Relaxed structures from a DFT study of an adlayer of CH3C on Si-terminated hexagonal MoSi2(10-11)

They can include metastable forms and reference structures, such as a clean host or a free molecule. Learned potentials proposed many of the starting structures, and made any amorphous part.

A slab (C12H18Mo18Si42), relaxed in rev-vdW-DF2 with the first 27 atoms held:
90
Lattice="10.3614 0 0 -1.1248 10.3002 0 0 0 22.5" pbc="T T F"
Si 4.466 0.665 6
Si 9.451 2.389 6.018
Si 7.545 4.098 6
Si 2.169 5.822 6.018
Si 0.262 7.532 6
Si 5.248 9.255 6.018
Si 1.502 1.751 6.596
Si 4.58 5.184 6.596
Si 7.659 8.617 6.596
Si 7.383 1.099 7.139
Mo 5.476 2.832 7.148
Si 0.1 4.532 7.139
Mo 8.555 6.265 7.148
Si 3.179 7.965 7.139
Mo 1.273 9.699 7.148
Mo 9.818 0.487 7.717
Mo 2.536 3.92 7.717
Mo 5.614 7.354 7.717
Si 3.408 1.566 8.296
Mo 8.417 3.292 8.287
Si 6.487 4.999 8.296
Mo 1.134 6.726 8.287
Si -0.796 8.433 8.296
Mo 4.213 10.159 8.287
Si 0.491 2.657 8.839
Si 3.57 6.09 8.839
Si 6.649 9.524 8.839
Si 1.383 0.362 9.321
Si 4.462 3.796 9.322
Si 7.541 7.229 9.321
Si 6.336 2.104 9.436
Si 9.415 5.537 9.436
Si 2.132 8.97 9.436
Si 8.743 1.464 10.048
Si 1.46 4.897 10.049
Si 4.539 8.33 10.048
Mo 2.371 2.548 10.51
Mo 5.45 5.981 10.51
Mo 8.529 9.415 10.509
Si 4.291 0.811 10.594
Si 7.37 4.244 10.593
Si 0.087 7.678 10.593
Mo 6.745 0.155 11.171
Mo 9.824 3.588 11.171
Mo 2.542 7.022 11.17
Mo 5.213 3.084 11.595
Mo 8.292 6.518 11.595
Mo 1.01 9.951 11.595
Si 0.308 1.275 11.72
Si 3.387 4.708 11.721
Si 6.466 8.142 11.72
Si 7.651 2.504 12.41
Si 0.369 5.938 12.411
Si 3.448 9.371 12.411
Si 8.767 0.051 12.777
Si 1.484 3.485 12.777
Si 4.564 6.918 12.777
Si 3.381 1.885 12.939
Si 6.461 5.319 12.938
Si -0.822 8.753 12.937
C 9.396 1.947 13.09
C 2.114 5.38 13.091
C 5.193 8.813 13.09
C 3.392 0.073 13.473
C 6.473 3.507 13.472
C 9.551 6.941 13.473
C 9.675 2.209 14.577
C 2.396 5.646 14.577
C 5.475 9.077 14.577
H 9.631 3.284 14.81
H 2.356 6.722 14.806
H 5.433 10.152 14.809
H 0.297 1.831 14.894
H 5.925 1.999 14.941
C 6.04 3.095 14.87
H 3.379 5.266 14.893
H 9.004 5.436 14.945
C 9.118 6.532 14.871
H 6.457 8.696 14.893
H 1.716 8.86 14.936
C 1.831 9.957 14.869
H 1.982 0.093 15.148
H 8.914 1.707 15.202
H 5.068 3.534 15.152
H 1.634 5.149 15.204
H 8.146 6.971 15.152
H 4.713 8.578 15.203
H 6.778 3.399 15.636
H -0.506 6.838 15.637
H 2.565 10.258 15.638

A slab (C12H18Mo18Si42), relaxed in rev-vdW-DF2 with the first 27 atoms held:
90
Lattice="10.3614 0 0 -1.1248 10.3002 0 0 0 22.5" pbc="T T F"
Si 4.466 0.665 6
Si 9.451 2.389 6.018
Si 7.545 4.098 6
Si 2.169 5.822 6.018
Si 0.262 7.532 6
Si 5.248 9.255 6.018
Si 1.502 1.751 6.596
Si 4.58 5.184 6.596
Si 7.659 8.617 6.596
Si 7.383 1.099 7.139
Mo 5.476 2.832 7.148
Si 0.1 4.532 7.139
Mo 8.555 6.265 7.148
Si 3.179 7.965 7.139
Mo 1.273 9.699 7.148
Mo 9.818 0.487 7.717
Mo 2.536 3.92 7.717
Mo 5.614 7.354 7.717
Si 3.408 1.566 8.296
Mo 8.417 3.292 8.287
Si 6.487 4.999 8.296
Mo 1.134 6.726 8.287
Si -0.796 8.433 8.296
Mo 4.213 10.159 8.287
Si 0.491 2.657 8.839
Si 3.57 6.09 8.839
Si 6.649 9.524 8.839
Si 1.373 0.373 9.332
Si 4.474 3.802 9.343
Si 7.552 7.24 9.321
Si 9.423 5.518 9.414
Si 2.158 8.987 9.428
Si 6.355 2.091 9.468
Si 4.563 8.35 10.046
Si 8.73 1.476 10.084
Si 1.48 4.896 10.056
Mo 2.362 2.54 10.515
Mo 8.545 9.418 10.48
Si 4.327 0.844 10.579
Si 7.336 4.214 10.593
Mo 5.439 6.001 10.552
Si 0.074 7.665 10.576
Mo 6.759 0.106 11.176
Mo 9.789 3.616 11.172
Mo 2.498 7.062 11.161
Mo 8.323 6.463 11.549
Mo 5.21 3.099 11.62
Mo 1.026 9.943 11.597
Si 0.266 1.277 11.736
Si 3.384 4.708 11.791
Si 6.53 8.106 11.806
Si 0.356 5.836 12.381
Si 3.433 9.47 12.388
Si 7.753 2.726 12.704
Si 4.45 7.13 12.701
Si 1.354 3.395 12.834
Si 7.862 10.112 12.828
Si 3.315 1.914 12.932
Si 6.515 5.503 13.009
Si -0.654 8.608 12.997
C 2.073 5.328 13.092
C 7.556 0.916 13.206
C 3.312 0.077 13.472
C 6.394 3.711 13.517
C 9.562 6.824 13.473
C 5.444 6.63 14.079
C 6.876 0.531 14.522
H 5.805 0.775 14.495
C 2.31 5.651 14.567
H 5.814 9.743 14.69
H 2.26 6.733 14.762
C 5.832 3.516 14.924
H 3.286 5.286 14.915
H 8.944 5.274 14.868
C 9.129 6.364 14.854
C 1.818 9.989 14.889
H 1.734 8.892 14.987
H 5.434 2.512 15.102
H 5 4.214 15.104
H 1.973 0.12 15.189
H 1.534 5.171 15.189
H 8.202 6.862 15.18
H 7.327 1.034 15.394
C 5.487 6.951 15.537
H 3.7 0.025 15.622
H -0.464 6.575 15.62
H 6.596 3.711 15.702
H 6.18 7.792 15.731
H 4.505 7.251 15.94
H 5.861 6.108 16.139

A slab (C12H18Mo18Si42), relaxed in rev-vdW-DF2 with the first 27 atoms held:
90
Lattice="10.3614 0 0 -1.1248 10.3002 0 0 0 22.5" pbc="T T F"
Si 4.466 0.665 6
Si 9.451 2.389 6.018
Si 7.545 4.098 6
Si 2.169 5.822 6.018
Si 0.262 7.532 6
Si 5.248 9.255 6.018
Si 1.502 1.751 6.596
Si 4.58 5.184 6.596
Si 7.659 8.617 6.596
Si 7.383 1.099 7.139
Mo 5.476 2.832 7.148
Si 0.1 4.532 7.139
Mo 8.555 6.265 7.148
Si 3.179 7.965 7.139
Mo 1.273 9.699 7.148
Mo 9.818 0.487 7.717
Mo 2.536 3.92 7.717
Mo 5.614 7.354 7.717
Si 3.408 1.566 8.296
Mo 8.417 3.292 8.287
Si 6.487 4.999 8.296
Mo 1.134 6.726 8.287
Si -0.796 8.433 8.296
Mo 4.213 10.159 8.287
Si 0.491 2.657 8.839
Si 3.57 6.09 8.839
Si 6.649 9.524 8.839
Si 4.473 3.801 9.328
Si 7.545 7.238 9.324
Si 1.371 0.378 9.351
Si 9.421 5.529 9.417
Si 2.151 8.973 9.416
Si 6.359 2.097 9.462
Si 1.471 4.886 10.047
Si 4.576 8.348 10.044
Si 8.76 1.481 10.088
Mo 5.428 5.986 10.505
Mo 8.512 9.409 10.508
Si 4.316 0.807 10.581
Mo 2.387 2.524 10.58
Si 7.329 4.212 10.597
Si 0.084 7.664 10.57
Mo 2.547 7.044 11.134
Mo 6.755 0.175 11.166
Mo 9.775 3.647 11.174
Mo 5.173 3.087 11.616
Mo 8.309 6.478 11.558
Mo 1.04 9.878 11.569
Si 0.323 1.315 11.784
Si 3.382 4.729 11.784
Si 6.533 8.168 11.774
Si 3.471 9.313 12.305
Si 0.349 5.909 12.367
Si 7.678 2.663 12.666
Si 1.3 3.628 12.801
Si 4.699 7.038 12.793
Si 6.455 5.38 12.868
Si 7.991 10.236 12.897
C 2.131 5.497 13.039
Si -0.663 8.612 12.986
Si 3.298 1.737 13.058
C 7.509 0.83 13.191
C 6.297 3.635 13.501
C 9.537 6.837 13.479
C 2.332 10.202 13.46
C 2.084 2.624 14.107
C 6.827 0.479 14.509
H 5.772 0.784 14.491
C 2.392 5.763 14.528
H 2.82 6.76 14.708
H 5.707 9.686 14.666
C 9.06 6.374 14.843
H 1.858 8.583 14.82
C 1.952 9.681 14.833
C 5.788 3.503 14.936
H 3.084 5.019 14.946
H 8.924 5.277 14.861
H 5.279 2.551 15.13
H 1.455 5.706 15.107
H 8.091 6.828 15.111
H 5.063 4.301 15.163
H 0.987 10.081 15.177
H 7.313 0.949 15.381
H 0.756 1.686 15.531
C 1.607 2.398 15.505
H -0.584 6.631 15.644
H 2.713 9.935 15.595
H 6.612 3.596 15.666
H 1.245 3.327 15.978
H 2.392 1.971 16.15

A slab (C14H21Mo18Si42), relaxed in rev-vdW-DF2 with the first 27 atoms held:
95
Lattice="10.3614 0 0 -1.1248 10.3002 0 0 0 22.5" pbc="T T F"
Si 4.466 0.665 6
Si 9.451 2.389 6.018
Si 7.545 4.098 6
Si 2.169 5.822 6.018
Si 0.262 7.532 6
Si 5.248 9.255 6.018
Si 1.502 1.751 6.596
Si 4.58 5.184 6.596
Si 7.659 8.617 6.596
Si 7.383 1.099 7.139
Mo 5.476 2.832 7.148
Si 0.1 4.532 7.139
Mo 8.555 6.265 7.148
Si 3.179 7.965 7.139
Mo 1.273 9.699 7.148
Mo 9.818 0.487 7.717
Mo 2.536 3.92 7.717
Mo 5.614 7.354 7.717
Si 3.408 1.566 8.296
Mo 8.417 3.292 8.287
Si 6.487 4.999 8.296
Mo 1.134 6.726 8.287
Si -0.796 8.433 8.296
Mo 4.213 10.159 8.287
Si 0.491 2.657 8.839
Si 3.57 6.09 8.839
Si 6.649 9.524 8.839
Si 1.39 0.363 9.311
Si 7.549 7.228 9.348
Si 6.328 2.113 9.418
Si 4.422 3.819 9.373
Si 9.454 5.525 9.428
Si 2.152 8.98 9.421
Si 8.749 1.451 10.029
Si 4.567 8.319 10.039
Si 1.535 4.896 10.077
Mo 2.345 2.487 10.48
Si 4.289 0.814 10.559
Si 7.366 4.22 10.556
Mo 5.456 5.951 10.563
Si 0.061 7.65 10.568
Mo 8.55 9.401 10.585
Mo 9.825 3.6 11.125
Mo 2.502 7.095 11.076
Mo 6.744 0.171 11.17
Mo 5.226 3.051 11.564
Mo 8.28 6.435 11.606
Mo 0.995 9.907 11.576
Si 0.365 1.311 11.733
Si 6.506 8.135 11.796
Si 7.675 2.486 12.334
Si 0.43 5.901 12.333
Si 3.418 9.439 12.348
Si 3.725 4.917 12.404
Si 1.757 3.646 12.707
Si 4.345 7.211 12.703
Si 8.778 0.255 12.79
Si 3.392 1.856 12.908
C 9.494 2.14 12.988
Si -0.872 8.586 13.021
C 5.215 8.958 13.032
Si 6.35 5.186 13.055
C 3.355 0.057 13.443
C 6.522 3.365 13.467
C 9.607 6.771 13.459
C 4.717 5.839 13.87
C 8.46 9.609 14.128
C 9.801 2.446 14.46
C 5.372 9.13 14.549
H -0.22 3.481 14.598
C 6.129 2.836 14.835
H 8.998 5.198 14.825
C 9.166 6.287 14.827
C 1.774 9.919 14.822
H 5.802 10.102 14.823
H 6.173 1.734 14.855
H 0.223 1.782 14.854
H 1.662 8.82 14.874
H 6.016 8.347 14.971
H 1.925 0.06 15.085
H 8.904 2.316 15.089
H 5.099 3.109 15.112
H 8.218 6.754 15.139
H 4.393 9.058 15.052
C 4.306 5.821 15.333
H 3.354 6.361 15.481
H 6.798 3.207 15.635
H -0.44 6.508 15.605
C 8.372 9.574 15.622
H 2.494 10.217 15.607
H 4.157 4.8 15.716
H 5.059 6.306 15.978
H 7.791 8.715 16.005
H 9.041 0.18 16.052
H -0.984 9.465 16.066

A slab (C14H21Mo18Si42), relaxed in rev-vdW-DF2 with the first 27 atoms held:
95
Lattice="10.3614 0 0 -1.1248 10.3002 0 0 0 22.5" pbc="T T F"
Si 4.466 0.665 6
Si 9.451 2.389 6.018
Si 7.545 4.098 6
Si 2.169 5.822 6.018
Si 0.262 7.532 6
Si 5.248 9.255 6.018
Si 1.502 1.751 6.596
Si 4.58 5.184 6.596
Si 7.659 8.617 6.596
Si 7.383 1.099 7.139
Mo 5.476 2.832 7.148
Si 0.1 4.532 7.139
Mo 8.555 6.265 7.148
Si 3.179 7.965 7.139
Mo 1.273 9.699 7.148
Mo 9.818 0.487 7.717
Mo 2.536 3.92 7.717
Mo 5.614 7.354 7.717
Si 3.408 1.566 8.296
Mo 8.417 3.292 8.287
Si 6.487 4.999 8.296
Mo 1.134 6.726 8.287
Si -0.796 8.433 8.296
Mo 4.213 10.159 8.287
Si 0.491 2.657 8.839
Si 3.57 6.09 8.839
Si 6.649 9.524 8.839
Si 1.376 0.374 9.332
Si 4.468 3.794 9.345
Si 7.541 7.234 9.333
Si 6.361 2.097 9.43
Si 9.445 5.553 9.41
Si 2.145 8.972 9.419
Si 1.475 4.904 10.02
Si 8.756 1.473 10.1
Si 4.576 8.309 10.057
Mo 8.497 9.398 10.526
Si 4.277 0.813 10.56
Mo 2.355 2.546 10.567
Si 7.371 4.21 10.572
Mo 5.454 5.942 10.572
Si 0.082 7.681 10.562
Mo 6.704 0.147 11.108
Mo 9.809 3.697 11.074
Mo 2.52 7.059 11.143
Mo 5.252 3.022 11.605
Mo 8.333 6.458 11.571
Mo 0.994 9.924 11.557
Si 3.376 4.651 11.715
Si 0.266 1.31 11.852
Si 6.398 7.996 11.886
Si 3.4 9.335 12.263
Si 7.806 2.425 12.407
Si 0.404 5.967 12.381
Si 1.36 3.636 12.77
Si 4.291 6.741 12.823
Si -0.726 8.67 12.914
Si 7.64 10.036 12.882
Si 3.446 1.796 13.023
Si 6.511 5.241 13.034
C 5.961 9.329 13.149
C 9.262 1.497 13.304
C 6.58 3.397 13.415
C 9.494 6.865 13.451
C 2.334 10.269 13.457
C 2.339 2.889 14.083
C 5.247 6.061 14.152
C 5.412 9.315 14.566
C 9.593 1.882 14.734
H 4.522 8.683 14.707
H 6.087 1.839 14.847
C 6.14 2.937 14.794
H 9.815 2.96 14.829
H 1.825 8.65 14.815
C 1.908 9.752 14.818
H 6.248 0.029 14.879
H 8.963 5.354 14.914
C 9.091 6.45 14.852
H 0.101 1.324 15.116
H 5.141 3.318 15.052
H 0.924 10.148 15.121
H 8.133 6.909 15.151
H 6.179 8.952 15.271
H 8.739 1.667 15.398
C 2.313 3.029 15.569
H 6.839 3.267 15.588
C 5.139 6.099 15.644
H -0.513 6.739 15.603
H 2.634 10.024 15.607
H 1.438 3.591 15.933
H 3.213 3.567 15.919
H 4.114 6.326 15.982
H 2.329 2.051 16.083
H 5.454 5.158 16.121
H 5.793 6.884 16.07

A slab (C14H21Mo18Si42), relaxed in rev-vdW-DF2 with the first 27 atoms held:
95
Lattice="10.3614 0 0 -1.1248 10.3002 0 0 0 22.5" pbc="T T F"
Si 4.466 0.665 6
Si 9.451 2.389 6.018
Si 7.545 4.098 6
Si 2.169 5.822 6.018
Si 0.262 7.532 6
Si 5.248 9.255 6.018
Si 1.502 1.751 6.596
Si 4.58 5.184 6.596
Si 7.659 8.617 6.596
Si 7.383 1.099 7.139
Mo 5.476 2.832 7.148
Si 0.1 4.532 7.139
Mo 8.555 6.265 7.148
Si 3.179 7.965 7.139
Mo 1.273 9.699 7.148
Mo 9.818 0.487 7.717
Mo 2.536 3.92 7.717
Mo 5.614 7.354 7.717
Si 3.408 1.566 8.296
Mo 8.417 3.292 8.287
Si 6.487 4.999 8.296
Mo 1.134 6.726 8.287
Si -0.796 8.433 8.296
Mo 4.213 10.159 8.287
Si 0.491 2.657 8.839
Si 3.57 6.09 8.839
Si 6.649 9.524 8.839
Si 1.387 0.365 9.313
Si 4.463 3.803 9.327
Si 7.545 7.232 9.325
Si 6.334 2.105 9.425
Si 9.411 5.533 9.436
Si 2.129 8.969 9.427
Si 8.753 1.458 10.027
Si 4.528 8.319 10.035
Si 1.471 4.898 10.053
Mo 2.367 2.55 10.505
Mo 8.53 9.413 10.498
Si 4.285 0.818 10.574
Si 7.362 4.22 10.586
Mo 5.463 5.973 10.583
Si 0.076 7.674 10.586
Mo 6.751 0.164 11.142
Mo 9.818 3.58 11.164
Mo 2.526 7.036 11.181
Mo 5.202 3.056 11.574
Mo 8.269 6.485 11.599
Mo 1.015 9.944 11.58
Si 0.332 1.265 11.704
Si 6.457 8.145 11.726
Si 3.421 4.733 11.761
Si 7.697 2.401 12.357
Si 0.349 5.928 12.385
Si 3.42 9.434 12.401
Si 8.808 0.029 12.748
Si 1.476 3.5 12.754
Si 4.513 7.109 12.807
Si 3.359 1.897 12.94
Si -0.795 8.741 12.928
Si 6.414 5.151 13.028
C 5.21 8.989 13.028
C 9.451 1.924 13.064
C 2.094 5.393 13.074
C 3.363 0.095 13.485
C 6.556 3.342 13.451
C 9.539 6.935 13.454
C 5.348 6.154 14.126
C 5.492 9.256 14.518
C 9.693 2.201 14.555
C 2.273 5.628 14.578
H 6.807 0.02 14.709
H 5.927 1.772 14.816
C 6.07 2.864 14.809
H 9.549 3.268 14.787
C 9.068 6.529 14.84
H 2.464 6.685 14.816
H 0.341 1.911 14.882
H 8.89 5.44 14.905
H 6.359 8.686 14.881
H 1.711 8.873 14.947
C 1.808 9.971 14.879
H 3.093 5.026 14.987
H 5.095 3.304 15.074
H 1.353 5.338 15.117
H 8.12 7.024 15.109
H 4.625 8.973 15.139
H 1.953 0.093 15.157
H 8.973 1.632 15.172
H 6.784 3.11 15.619
C 5.285 6.165 15.624
H -0.554 6.789 15.62
H 2.537 10.287 15.649
H 6.27 6.438 16.047
H 4.556 6.885 16.026
H 5.047 5.179 16.058

A slab (C14H21Mo18Si42), relaxed in rev-vdW-DF2 with the first 27 atoms held:
95
Lattice="10.3614 0 0 -1.1248 10.3002 0 0 0 22.5" pbc="T T F"
Si 4.466 0.665 6
Si 9.451 2.389 6.018
Si 7.545 4.098 6
Si 2.169 5.822 6.018
Si 0.262 7.532 6
Si 5.248 9.255 6.018
Si 1.502 1.751 6.596
Si 4.58 5.184 6.596
Si 7.659 8.617 6.596
Si 7.383 1.099 7.139
Mo 5.476 2.832 7.148
Si 0.1 4.532 7.139
Mo 8.555 6.265 7.148
Si 3.179 7.965 7.139
Mo 1.273 9.699 7.148
Mo 9.818 0.487 7.717
Mo 2.536 3.92 7.717
Mo 5.614 7.354 7.717
Si 3.408 1.566 8.296
Mo 8.417 3.292 8.287
Si 6.487 4.999 8.296
Mo 1.134 6.726 8.287
Si -0.796 8.433 8.296
Mo 4.213 10.159 8.287
Si 0.491 2.657 8.839
Si 3.57 6.09 8.839
Si 6.649 9.524 8.839
Si 1.404 0.372 9.345
Si 4.472 3.81 9.314
Si 7.529 7.246 9.348
Si 6.338 2.091 9.409
Si 9.437 5.55 9.41
Si 2.153 8.953 9.469
Si 8.755 1.449 10.033
Si 1.492 4.911 10.024
Si 4.546 8.343 10.09
Mo 2.356 2.564 10.547
Mo 5.457 5.977 10.484
Si 4.238 0.775 10.594
Si 7.355 4.236 10.558
Si 0.125 7.688 10.571
Mo 8.54 9.392 10.587
Mo 9.787 3.62 11.141
Mo 6.687 0.203 11.164
Mo 2.564 6.976 11.169
Mo 5.232 3.033 11.542
Mo 8.32 6.449 11.565
Mo 0.981 9.94 11.624
Si 0.294 1.275 11.775
Si 3.447 4.682 11.784
Si 6.477 8.175 11.783
Si 0.388 5.952 12.311
Si 7.604 2.462 12.357
Si 1.398 3.675 12.685
Si 3.537 9.571 12.697
Si 8.566 0.181 12.792
Si 4.86 6.764 12.843
Si 3.441 2.055 13.012
C 9.385 2.067 13.009
Si 6.608 5.179 12.98
Si 9.405 8.622 13.057
C 3.335 7.755 13.197
C 3.298 0.26 13.497
C 6.451 3.404 13.476
C 9.577 6.793 13.464
C 2.367 3.168 14.083
C 8.218 9.513 14.124
C 9.613 2.33 14.501
C 2.666 7.349 14.511
H 1.588 7.558 14.486
H 9.832 3.387 14.704
H 2.763 6.263 14.674
H 9.118 5.188 14.846
C 9.207 6.286 14.844
C 2.704 0.033 14.886
H 0.083 1.725 14.888
H 5.857 1.857 14.885
C 6.023 2.95 14.859
H 1.179 9.324 15.031
H 1.867 0.727 15.064
H 8.715 2.074 15.087
H 5.087 3.436 15.176
H 8.239 6.685 15.185
H 3.102 7.862 15.386
C 2.384 3.451 15.549
C 7.792 9.324 15.544
H 6.784 3.184 15.627
H -0.394 6.555 15.602
H 6.924 8.637 15.617
H 3.452 0.207 15.684
H 3.02 4.33 15.767
H 1.385 3.678 15.957
H 7.476 10.269 16.017
H 2.809 2.618 16.132
H 8.591 8.887 16.163

A slab (C16H24Mo18Si42), relaxed in rev-vdW-DF2 with the first 27 atoms held:
100
Lattice="10.3614 0 0 -1.1248 10.3002 0 0 0 22.5" pbc="T T F"
Si 4.466 0.665 6
Si 9.451 2.389 6.018
Si 7.545 4.098 6
Si 2.169 5.822 6.018
Si 0.262 7.532 6
Si 5.248 9.255 6.018
Si 1.502 1.751 6.596
Si 4.58 5.184 6.596
Si 7.659 8.617 6.596
Si 7.383 1.099 7.139
Mo 5.476 2.832 7.148
Si 0.1 4.532 7.139
Mo 8.555 6.265 7.148
Si 3.179 7.965 7.139
Mo 1.273 9.699 7.148
Mo 9.818 0.487 7.717
Mo 2.536 3.92 7.717
Mo 5.614 7.354 7.717
Si 3.408 1.566 8.296
Mo 8.417 3.292 8.287
Si 6.487 4.999 8.296
Mo 1.134 6.726 8.287
Si -0.796 8.433 8.296
Mo 4.213 10.159 8.287
Si 0.491 2.657 8.839
Si 3.57 6.09 8.839
Si 6.649 9.524 8.839
Si 7.559 7.233 9.347
Si 1.353 0.392 9.367
Si 6.356 2.097 9.408
Si 4.426 3.817 9.366
Si 9.46 5.521 9.422
Si 2.138 8.996 9.424
Si 8.805 1.442 10.05
Si 1.522 4.892 10.037
Si 4.577 8.316 10.016
Si 4.29 0.806 10.524
Mo 2.332 2.488 10.532
Si 7.367 4.21 10.549
Mo 5.46 5.951 10.555
Si 0.086 7.64 10.555
Mo 8.564 9.357 10.556
Mo 6.751 0.153 11.145
Mo 9.798 3.592 11.123
Mo 2.524 7.107 11.064
Mo 5.222 3.02 11.542
Mo 8.304 6.41 11.602
Mo 0.962 9.945 11.584
Si 6.564 8.14 11.785
Si 7.625 2.425 12.277
Si 3.457 9.364 12.281
Si 3.823 4.908 12.386
Si 0.445 5.973 12.371
Si 0.884 1.627 12.616
Si 8.971 0.363 12.678
Si 1.726 3.942 12.654
Si 4.427 7.201 12.682
Si 3.501 1.791 12.965
C 9.452 2.272 12.993
Si 6.427 5.17 13.049
Si -0.864 8.609 12.993
C 5.284 8.955 12.993
C 6.492 3.33 13.426
C 2.346 10.273 13.416
C 9.606 6.822 13.483
C 1.99 2.542 13.892
C 4.783 5.837 13.863
C 8.578 9.736 14.092
C 9.451 2.769 14.448
C 5.468 9.175 14.498
H -0.168 3.561 14.59
H 8.477 3.191 14.716
H 5.892 10.161 14.721
H 6.027 1.697 14.785
C 6.036 2.8 14.778
H 1.813 8.673 14.785
C 1.899 9.776 14.778
C 9.189 6.403 14.878
H 6.134 8.416 14.933
H 5.014 3.126 15.023
H 9.104 5.311 14.962
H 4.504 9.109 15.028
H 8.204 6.819 15.148
H 0.914 10.178 15.06
H 9.686 1.965 15.159
C 4.393 5.85 15.331
C 2.014 2.638 15.417
H 3.403 6.322 15.469
H 6.684 3.126 15.615
H -0.446 6.74 15.642
C 8.433 9.716 15.583
H 2.607 10.058 15.581
H 3.034 2.486 15.806
H 1.685 3.629 15.776
H 4.333 4.843 15.77
H 1.377 1.887 15.909
H 5.112 6.426 15.938
H 8.908 0.212 15.977
H 8.039 8.758 15.965
H -0.939 9.831 16.064

A slab (C16H24Mo18Si42), relaxed in rev-vdW-DF2 with the first 27 atoms held:
100
Lattice="10.3614 0 0 -1.1248 10.3002 0 0 0 22.5" pbc="T T F"
Si 4.466 0.665 6
Si 9.451 2.389 6.018
Si 7.545 4.098 6
Si 2.169 5.822 6.018
Si 0.262 7.532 6
Si 5.248 9.255 6.018
Si 1.502 1.751 6.596
Si 4.58 5.184 6.596
Si 7.659 8.617 6.596
Si 7.383 1.099 7.139
Mo 5.476 2.832 7.148
Si 0.1 4.532 7.139
Mo 8.555 6.265 7.148
Si 3.179 7.965 7.139
Mo 1.273 9.699 7.148
Mo 9.818 0.487 7.717
Mo 2.536 3.92 7.717
Mo 5.614 7.354 7.717
Si 3.408 1.566 8.296
Mo 8.417 3.292 8.287
Si 6.487 4.999 8.296
Mo 1.134 6.726 8.287
Si -0.796 8.433 8.296
Mo 4.213 10.159 8.287
Si 0.491 2.657 8.839
Si 3.57 6.09 8.839
Si 6.649 9.524 8.839
Si 7.562 7.224 9.317
Si 1.367 0.396 9.381
Si 6.358 2.138 9.42
Si 4.403 3.815 9.411
Si 9.466 5.515 9.438
Si 2.144 8.964 9.404
Si 8.808 1.452 9.997
Si 4.548 8.311 10.006
Si 1.542 4.878 10.066
Si 4.282 0.807 10.522
Mo 2.384 2.49 10.525
Si 7.355 4.263 10.541
Mo 8.543 9.37 10.496
Mo 5.449 5.97 10.578
Si 0.091 7.656 10.556
Mo 6.701 0.175 11.096
Mo 9.773 3.604 11.11
Mo 2.528 7.029 11.164
Mo 5.201 3.078 11.638
Mo 8.289 6.499 11.588
Mo 1.066 9.889 11.562
Si 6.568 8.206 11.721
Si 7.666 2.602 12.334
Si 3.473 9.41 12.306
Si 8.85 0.519 12.411
Si 0.319 5.965 12.36
Si 1.41 3.68 12.613
Si 3.9 4.935 12.645
Si 4.55 7.263 12.688
Si 0.866 1.155 12.897
Si -0.746 8.818 12.94
C 5.319 9.047 12.949
Si 3.415 1.851 13.001
Si 6.543 5.277 13.039
C 2.091 5.466 13.084
C 3.514 0.023 13.458
C 6.507 3.44 13.488
C 9.579 7.016 13.471
C 9.9 0.04 13.881
C 4.988 5.986 13.935
C 1.812 2.434 13.954
C 5.594 9.335 14.425
H 7.037 0.073 14.58
C 1.978 5.805 14.59
H 2.021 6.889 14.753
H 6.383 8.675 14.817
H 6.038 1.849 14.883
C 6.131 2.947 14.87
C 9.094 6.639 14.862
H 2.141 8.759 14.945
C 2.045 9.854 14.86
H 1.022 5.454 15.006
H 8.957 5.547 14.965
H 4.695 9.175 15.042
H 8.121 7.107 15.096
H 5.157 3.344 15.198
H 2.769 5.335 15.181
H 1.014 10.095 15.161
C 9.653 0.29 15.352
H 9.276 1.314 15.528
C 1.744 2.642 15.46
C 5.002 6.133 15.458
H 6.882 3.229 15.634
H 2.716 10.298 15.62
H -0.559 6.956 15.651
H 0.779 3.08 15.769
H 2.534 3.33 15.803
H 6 6.455 15.803
H 4.285 6.885 15.821
H 7.79 9.894 15.775
H 0.213 0.174 15.945
H 1.875 1.708 16.024
H 4.783 5.192 15.988
